Relaxed structures: Fd-3m MgIn2S4(100) on I41/amd In2S3(001)

1 cell of MgIn2S4(100) on 1 of In2S3(001), with [01-1] along [010]; the film is strained by +0.4% and +0.4% in the plane and −0.6% along its normal. The learned potential PET-MAD placed the film on the substrate, for up to three pairs of terminations. DFT then relaxed up to 6 Å on each side of the interface, with the rest of the substrate held and the rest of the film rigid, and the same atoms of each slab alone.

The interface (38 In, 7 Mg and 64 S atoms), relaxed in r2SCAN+rVV10:
109
Lattice="7.6427 0 0 0 7.6427 0 0 0 57.6" pbc="T T F"
S 2.119 3.824 6.861
S 5.523 3.818 6.864
S 5.576 0 7.301
S 2.061 7.64 7.3
In 3.817 1.911 7.426
In 3.82 5.731 7.424
In -0.001 3.821 8.193
In 1.831 0 9.838
In 5.814 0.002 9.838
S 0.002 1.899 9.844
S 7.642 5.744 9.843
S 3.821 5.841 9.95
S 3.823 1.803 9.95
In 3.821 3.821 11.329
S 1.841 0 12.398
S 5.802 0 12.398
In 0 1.763 12.531
In 0 5.88 12.531
S 1.741 3.821 12.674
S 5.902 3.821 12.674
S 0 2.08 15.151
S 0 5.562 15.151
In 2.058 3.821 15.294
In 5.584 3.821 15.294
S 3.821 1.98 15.427
S 3.821 5.662 15.427
In 0 0 16.495
S 1.961 3.821 17.944
S 5.682 3.821 17.944
S 1.961 0 18.003
S 5.682 0 18.003
In 3.821 1.911 17.973
In 3.821 5.732 17.973
In 0 3.821 19.451
S 3.821 1.841 20.52
S 3.821 5.802 20.52
In 2.058 0 20.653
In 5.584 0 20.653
S 0 1.741 20.796
S 0 5.902 20.796
S 1.741 0 23.273
S 5.902 0 23.273
In 0 2.058 23.416
In 0 5.584 23.416
S 1.841 3.821 23.549
S 5.802 3.821 23.549
In 3.822 7.554 24.593
S 3.85 1.977 25.956
S 7.641 1.96 26.067
In 1.906 3.833 26.098
In 5.792 3.862 26.098
S 0.016 5.713 26.098
S 3.838 5.65 26.148
In 7.492 0.043 27.642
In 3.892 1.896 28.466
S 2.084 3.701 28.627
S 5.674 3.747 28.659
In 3.878 5.56 28.832
S 2.05 7.602 28.864
S 5.493 7.631 29.09
S 3.391 5.644 31.4
In 1.784 7.433 31.493
S 0.141 1.482 31.625
Mg 4.528 5.654 33.511
In 0.132 1.824 34.074
S 2.068 3.566 34.137
S 2.1 7.505 34.224
S 5.684 0.028 34.33
S 5.705 3.587 34.276
In 3.788 1.803 34.584
Mg 1.908 5.473 35.652
S 7.601 1.774 36.75
In 5.811 3.685 36.908
In 5.793 7.514 36.918
S 3.982 5.579 36.988
S 7.548 5.598 37.008
S 4.018 1.781 37.079
Mg 1.919 1.766 38.28
S 5.749 3.793 39.558
In 0.003 5.587 39.617
In 3.825 5.588 39.616
S 5.722 7.38 39.56
S 1.928 3.793 39.678
S 1.9 7.38 39.676
Mg 5.742 1.767 40.956
S 0.124 5.572 42.23
S 3.713 5.604 42.233
S 3.71 1.78 42.35
In 1.921 3.677 42.294
In 1.916 7.496 42.292
S 0.127 1.753 42.353
Mg 5.74 5.588 43.631
S 5.787 3.476 44.812
S 1.899 3.497 44.91
S 1.937 7.573 44.904
In 0.034 1.661 44.978
In 3.858 1.698 44.97
S 5.772 7.554 45.163
Mg 1.702 5.551 46.253
In 5.816 3.734 47.287
S 4.023 1.873 47.548
S 3.88 5.49 47.471
S 7.56 1.79 47.661
S 7.514 5.465 47.89
In 5.774 7.433 47.895
Mg 1.983 2.802 48.643
In 3.69 5.543 50.004
S 5.155 7.366 50.333
S 2.413 3.755 50.775

The strained slab of Fd-3m MgIn2S4(100) alone (14 In, 7 Mg and 28 S atoms), relaxed in r2SCAN+rVV10:
49
Lattice="7.6427 0 0 0 7.6427 0 0 0 33.6" pbc="T T F"
S 3.734 6.07 6.969
S 0.163 1.2 7.413
In 1.969 7.371 7.722
Mg 4.782 5.675 9.051
In 0.067 1.805 9.851
S 2.021 3.546 9.872
S 5.711 3.602 10.082
S 5.637 0.058 10.19
S 2.005 7.553 10.267
In 3.765 1.85 10.438
Mg 1.948 5.385 11.492
S 7.588 1.806 12.596
In 5.834 3.711 12.765
S 3.998 5.578 12.843
S 7.57 5.614 12.844
In 5.801 7.535 12.776
S 4.018 1.819 12.92
Mg 1.918 1.774 14.124
S 5.748 3.801 15.402
S 5.721 7.387 15.404
S 1.927 3.8 15.523
In 0.002 5.595 15.461
In 3.824 5.595 15.46
S 1.899 7.387 15.52
Mg 5.74 1.774 16.801
In 1.92 3.685 18.138
S 0.123 5.58 18.074
S 3.712 5.611 18.078
In 1.915 7.503 18.136
S 0.126 1.761 18.197
S 3.709 1.787 18.194
Mg 5.739 5.595 19.475
S 5.786 3.483 20.657
S 1.936 7.58 20.748
In 0.033 1.669 20.823
In 3.857 1.706 20.814
S 1.898 3.504 20.754
S 5.771 7.561 21.008
Mg 1.701 5.559 22.097
In 5.814 3.741 23.131
S 3.879 5.497 23.315
S 4.022 1.88 23.393
S 7.559 1.797 23.505
S 7.513 5.473 23.735
In 5.773 7.44 23.739
Mg 1.982 2.81 24.487
In 3.689 5.551 25.848
S 5.154 7.373 26.177
S 2.412 3.762 26.619
